Relaxed structures: RbBa2PCl2

Films of RbBa2PCl2 with (11-20) faces were cut to different thicknesses. Each has the bulk's composition, and bare surfaces. Indices refer to the conventional cell of the ordered crystal (P-6m2). The in-plane lattice was held at the bulk's, and all atoms relaxed.

The (11-20) surface of RbBa2PCl2 (P-6m2), 4.5 Å film, relaxed in PBEsol (VASP):
12
Lattice="12.0435 0 0 0 7.7422 0 0 0 15.2301" pbc="T T F"
Rb 6.022 1.43 6.454
P 0 3.447 6.59
Cl 4.105 6.689 6.67
Cl 7.938 6.689 6.67
Ba 1.94 1.196 7.081
Ba 10.104 1.196 7.081
Ba 1.94 5.067 8.149
Ba 10.104 5.067 8.149
Cl 4.105 2.818 8.56
Cl 7.938 2.818 8.56
P 0 7.318 8.641
Rb 6.022 5.301 8.776

The (11-20) surface of RbBa2PCl2 (P-6m2), 6.7 Å film, relaxed in PBEsol (VASP):
18
Lattice="12.0435 0 0 0 7.7422 0 0 0 17.4603" pbc="T T F"
Rb 6.022 1.113 6.529
P 0 3.61 6.56
Ba 1.892 1.339 6.677
Ba 10.151 1.339 6.677
Cl 3.928 6.642 6.753
Cl 8.116 6.642 6.753
Cl 3.992 2.546 8.73
Cl 8.052 2.546 8.73
Ba 1.792 5.123 8.73
Ba 10.251 5.123 8.73
Rb 6.022 5.238 8.73
P 0 7.732 8.73
Cl 3.928 6.642 10.707
Cl 8.116 6.642 10.707
Ba 1.892 1.339 10.784
Ba 10.151 1.339 10.784
Rb 6.022 1.113 10.931
P 0 3.61 10.9

The (11-20) surface of RbBa2PCl2 (P-6m2), 8.9 Å film, relaxed in PBEsol (VASP):
24
Lattice="12.0435 0 0 0 7.7422 0 0 0 19.6904" pbc="T T F"
Rb 6.022 1.226 6.497
P 0 3.617 6.539
Ba 1.892 1.3 6.786
Ba 10.152 1.3 6.786
Cl 3.989 6.673 6.863
Cl 8.055 6.673 6.863
Ba 1.795 5.092 8.545
Ba 10.248 5.092 8.545
Cl 4.002 2.598 8.644
Cl 8.042 2.598 8.644
P 0 7.685 8.702
Rb 6.022 5.181 8.762
Rb 6.022 1.31 10.928
P 0 3.814 10.988
Cl 4.002 6.469 11.047
Cl 8.042 6.469 11.047
Ba 1.795 1.22 11.145
Ba 10.248 1.22 11.145
Cl 3.989 2.802 12.828
Cl 8.055 2.802 12.828
Ba 1.892 5.171 12.904
Ba 10.152 5.171 12.904
Rb 6.022 5.097 13.194
P 0 7.488 13.152
